Relaxed surfaces of Sc3ZnO (Pm-3m)

Miller indices refer to the conventional cell with roughly a = 4.4 Å. A slab's termination, or an adsorbate's site, needn't be the most stable one. Unless it was free, the lattice is the bulk crystal's, which may come from another functional.

A (100) slab (2 O, 6 Sc and 2 Zn atoms), relaxed in RPBE with the first 5 atoms held:
10
Lattice="4.4159 0 0 0 4.4159 0 0 0 21.5239" pbc="T T F"
Sc 2.208 2.208 6.195
Zn 0 0 6.528
Sc 2.208 0 8.408
Sc 0 2.208 8.408
O 2.208 2.208 8.408
Sc 2.208 2.208 10.62
Zn 0 0 10.679
Sc 2.208 0 12.814
Sc 0 2.208 12.814
O 2.208 2.208 12.892

A (100) slab with N added as an adsorbate (1 N, 4 O, 12 Sc and 4 Zn atoms), relaxed in RPBE with the first 10 atoms held:
21
Lattice="4.4159 4.4159 0 -4.4159 4.4159 0 0 0 21.5239" pbc="T T F"
Sc -2.208 2.208 6.195
Sc 2.208 2.208 6.195
Zn 0 0 6.528
Zn 0 4.416 6.528
O -2.208 2.208 8.408
Sc 0 2.208 8.408
O 2.208 2.208 8.408
Sc -2.208 4.416 8.408
Sc 2.208 4.416 8.408
Sc 0 6.624 8.408
Zn 0 0 10.509
Sc -2.208 2.208 10.627
Sc 2.208 2.208 10.627
Zn 0 4.416 10.666
O -2.208 2.208 12.821
O 2.208 2.208 12.821
Sc 0 2.103 12.944
Sc -2.313 4.416 12.944
Sc 2.313 4.416 12.943
Sc 0 6.729 12.943
N 0 0 13.447

A (100) slab (4 O, 12 Sc and 4 Zn atoms), relaxed in RPBE with the first 10 atoms held:
20
Lattice="4.4159 4.4159 0 -4.4159 4.4159 0 0 0 21.5239" pbc="T T F"
Sc -2.208 2.208 6.195
Sc 2.208 2.208 6.195
Zn 0 0 6.528
Zn 0 4.416 6.528
O -2.208 2.208 8.408
Sc 0 2.208 8.408
O 2.208 2.208 8.408
Sc -2.208 4.416 8.408
Sc 2.208 4.416 8.408
Sc 0 6.624 8.408
Sc -2.208 2.208 10.619
Sc 2.208 2.208 10.619
Zn 0 0 10.687
Zn 0 4.416 10.687
Sc 0 2.208 12.818
Sc -2.208 4.416 12.818
Sc 2.208 4.416 12.818
Sc 0 6.624 12.818
O -2.208 2.208 12.893
O 2.208 2.208 12.893
